Relaxed structures from a DFT study of C on S's site next to C on S's site in WS2 (P63/mmc); 2H polytype, at the measured lattice

They can include metastable forms, forms that only their symmetry keeps from distorting, and reference structures, such as a clean host or a free molecule. Many lattices were held, and may come from another functional. Learned potentials proposed many of the starting structures, and made any amorphous part.

A supercell with the defect (2 C, 78 S and 40 W atoms, charge -2), relaxed in r2SCAN:
120
Lattice="6.306 -10.9223 0 3.153 0 12.323 -11.0355 -8.1917 0" pbc="T T T"
S -3.159 -18.204 1.513
S -4.735 -15.473 1.514
S -1.582 -15.475 1.514
S -6.311 -12.741 1.515
S -3.159 -12.743 1.514
S -0.005 -12.744 1.511
S 3.153 -12.74 1.508
S -7.887 -10.013 1.516
S -4.736 -10.012 1.517
S -1.582 -10.011 1.512
S 1.574 -10.012 1.51
S 4.726 -10.016 1.51
S -6.313 -7.283 1.516
S -3.159 -7.281 1.513
S -0.004 -7.279 1.512
S 3.15 -7.28 1.514
S -4.736 -4.552 1.512
S -1.58 -4.549 1.511
S 1.573 -4.549 1.515
S -0.008 -1.818 1.51
W -4.734 -17.295 3.081
W -1.583 -17.295 3.084
W -6.31 -14.562 3.082
W -3.157 -14.564 3.081
W -0.005 -14.563 3.08
W -7.887 -11.831 3.085
W -4.733 -11.833 3.083
W -1.58 -11.831 3.079
W 1.574 -11.833 3.075
W 4.727 -11.833 3.084
W -9.465 -9.102 3.079
W -6.312 -9.103 3.085
W -3.157 -9.101 3.081
W -0.003 -9.101 3.077
W 3.151 -9.103 3.079
W -4.736 -6.371 3.082
W -1.581 -6.37 3.078
W 1.573 -6.369 3.082
W -3.158 -3.64 3.076
W -0.004 -3.638 3.082
S -4.734 -15.474 4.648
S -1.581 -15.473 4.648
S -6.31 -12.742 4.65
S -3.155 -12.742 4.649
S -0.003 -12.742 4.645
S 3.147 -12.744 4.645
S -4.733 -10.012 4.649
S -1.579 -10.011 4.646
S 1.573 -10.013 4.644
S 4.726 -10.012 4.649
S -3.157 -7.28 4.647
S -0.005 -7.281 4.646
S 3.149 -7.282 4.648
S -4.733 -4.55 4.647
S -1.583 -4.549 4.646
S 1.571 -4.549 4.65
S -3.159 -18.208 4.652
S -7.892 -10.009 4.654
S -6.312 -7.281 4.651
S -0.002 -1.818 4.652
S -1.581 -17.299 7.663
S -3.148 -14.563 7.683
S 0.009 -14.563 7.672
S 3.158 -14.566 7.684
S -4.723 -11.833 7.683
S -1.566 -11.831 7.677
S 1.584 -11.831 7.672
S 4.746 -11.84 7.664
S -6.31 -9.109 7.663
S -3.144 -9.1 7.672
S 0.011 -9.1 7.677
S 3.168 -9.106 7.679
S 6.322 -9.108 7.663
S -4.73 -6.378 7.679
S -1.57 -6.374 7.672
S 1.584 -6.364 7.679
S 4.732 -6.374 7.666
S 0.005 -3.63 7.664
S 3.159 -3.631 7.663
C 1.583 -0.912 8.372
W -1.561 -15.47 9.24
W 1.578 -15.476 9.243
W -3.143 -12.74 9.241
W 0.012 -12.743 9.243
W 3.152 -12.739 9.243
W -4.715 -10.005 9.241
W -1.568 -10.009 9.243
W 1.586 -10.014 9.242
W 4.746 -10.018 9.242
W 7.889 -9.996 9.241
W -6.309 -7.288 9.241
W -3.144 -7.284 9.242
W 0.006 -7.28 9.242
W 3.163 -7.28 9.242
W 6.3 -7.278 9.242
W -1.569 -4.562 9.243
W 4.734 -4.564 9.242
W 1.582 -4.541 9.242
W -0.009 -1.831 9.243
W 3.173 -1.831 9.242
C 1.583 -0.911 10.112
S -1.58 -17.3 10.82
S -3.146 -14.563 10.8
S 0.008 -14.563 10.812
S 3.158 -14.566 10.801
S -4.722 -11.833 10.8
S -1.566 -11.831 10.808
S 1.584 -11.831 10.813
S 4.747 -11.84 10.821
S -6.309 -9.109 10.82
S -3.144 -9.1 10.812
S 0.011 -9.1 10.807
S 3.168 -9.105 10.805
S 6.323 -9.108 10.82
S -4.731 -6.378 10.805
S -1.569 -6.374 10.812
S 1.584 -6.364 10.805
S 4.733 -6.374 10.818
S 0.006 -3.63 10.822
S 3.16 -3.631 10.821

The perfect crystal (WS2), relaxed in r2SCAN with the lattice held:
{"group": "P-1", "cell": {"a": 3.153, "b": 12.72, "c": 13.744, "alpha": 76.85, "beta": 83.41, "gamma": 82.88}, "sites": [["S", "2i", 0.0175, 0.6229, 0.3421], ["S", "2i", 0.0842, 0.1229, 0.7087], ["S", "2i", 0.1158, 0.8771, 0.8913], ["S", "2i", 0.1825, 0.3771, 0.2579], ["S", "2i", 0.2175, 0.6229, 0.9421], ["S", "2i", 0.2842, 0.1229, 0.3087], ["S", "2i", 0.3158, 0.8771, 0.4913], ["S", "2i", 0.3825, 0.3771, 0.8579], ["S", "2i", 0.4175, 0.6229, 0.5421], ["S", "2i", 0.4842, 0.1229, 0.9087], ["W", "2i", 0.0334, 0.7499, 0.1833], ["W", "2i", 0.1667, 0.25, 0.4167], ["W", "2i", 0.2335, 0.75, 0.7834], ["W", "2i", 0.3666, 0.25, 0.0166], ["W", "2i", 0.4332, 0.75, 0.3833]]}

A supercell with the defect (1 C, 79 S and 40 W atoms, charge -2), relaxed in r2SCAN:
120
Lattice="6.306 -10.9223 0 3.153 0 12.323 -11.0355 -8.1917 0" pbc="T T T"
S 3.148 -12.743 1.361
S -3.152 -18.2 1.528
S -4.737 -15.476 1.526
S -1.575 -15.468 1.526
S -6.313 -12.746 1.53
S -3.156 -12.746 1.527
S 0.002 -12.736 1.525
S -7.891 -10.014 1.526
S -4.74 -10.015 1.53
S -1.585 -10.011 1.528
S 1.568 -10.019 1.525
S 4.726 -10.021 1.523
S -6.31 -7.279 1.526
S -3.157 -7.286 1.528
S -0.002 -7.28 1.521
S 3.146 -7.289 1.527
S -1.589 -4.551 1.524
S 1.565 -4.55 1.528
S -4.725 -4.549 1.524
S -0.012 -1.815 1.524
W -4.728 -17.295 3.089
W -1.576 -17.288 3.093
W -6.314 -14.569 3.094
W -3.158 -14.567 3.094
W 0.005 -14.558 3.088
W 1.661 -11.883 3.074
W 4.636 -11.884 3.073
W -7.893 -11.833 3.094
W -4.733 -11.839 3.094
W -1.583 -11.827 3.092
W -9.462 -9.096 3.089
W -6.318 -9.1 3.095
W -3.159 -9.104 3.093
W -0.012 -9.097 3.09
W 3.147 -9.111 3.089
W -4.729 -6.376 3.091
W -1.58 -6.38 3.089
W 1.571 -6.373 3.095
W -0.012 -3.637 3.089
W -3.157 -3.539 3.073
C 3.149 -12.742 4.159
S 0.038 -12.731 4.648
S 1.58 -10.051 4.648
S 4.715 -10.055 4.647
S -4.702 -4.521 4.648
S -1.612 -4.524 4.647
S -0.047 -1.808 4.646
S -3.158 -18.203 4.654
S -4.737 -15.481 4.66
S -1.569 -15.466 4.657
S -6.314 -12.746 4.658
S -3.151 -12.746 4.661
S -7.897 -10.013 4.662
S -4.738 -10.014 4.659
S -1.579 -10.013 4.656
S -6.307 -7.274 4.661
S -3.156 -7.28 4.655
S -0.003 -7.281 4.665
S 3.146 -7.294 4.658
S 1.561 -4.548 4.657
S -1.572 -17.293 7.672
S -3.15 -14.563 7.674
S 0.004 -14.562 7.671
S 3.155 -14.558 7.663
S -4.727 -11.833 7.676
S -1.573 -11.832 7.673
S 1.583 -11.835 7.664
S 4.728 -11.835 7.662
S -6.303 -9.102 7.674
S -3.151 -9.103 7.674
S 0.002 -9.104 7.671
S 3.155 -9.103 7.668
S 6.31 -9.101 7.671
S -4.726 -6.371 7.672
S -1.575 -6.372 7.67
S 1.58 -6.372 7.671
S 4.733 -6.372 7.674
S 0.002 -3.639 7.667
S 3.157 -3.642 7.673
S 1.58 -0.91 7.67
W -1.572 -15.473 9.239
W 1.582 -15.471 9.237
W -3.15 -12.743 9.24
W 0.006 -12.742 9.238
W 3.156 -12.743 9.235
W -4.727 -10.012 9.242
W -1.573 -10.012 9.241
W 1.579 -10.014 9.235
W 4.732 -10.014 9.234
W 7.886 -10.012 9.238
W -6.303 -7.281 9.239
W -3.149 -7.281 9.24
W 0.002 -7.282 9.237
W 3.155 -7.284 9.239
W 6.309 -7.283 9.241
W 1.578 -4.55 9.237
W 4.732 -4.552 9.242
W -1.575 -4.549 9.232
W 0.001 -1.819 9.235
W 3.155 -1.82 9.239
S -1.573 -17.294 10.807
S -3.149 -14.565 10.808
S 0.006 -14.563 10.805
S 3.159 -14.562 10.804
S -4.726 -11.833 10.809
S -1.571 -11.833 10.807
S 1.582 -11.833 10.804
S 4.732 -11.832 10.802
S -6.305 -9.101 10.808
S -3.149 -9.101 10.808
S 0.005 -9.102 10.806
S 3.157 -9.105 10.804
S 6.308 -9.105 10.806
S -4.725 -6.368 10.807
S -1.572 -6.368 10.804
S 1.579 -6.371 10.805
S 4.732 -6.373 10.808
S 0.001 -3.641 10.802
S 3.153 -3.64 10.808
S 1.578 -0.91 10.804
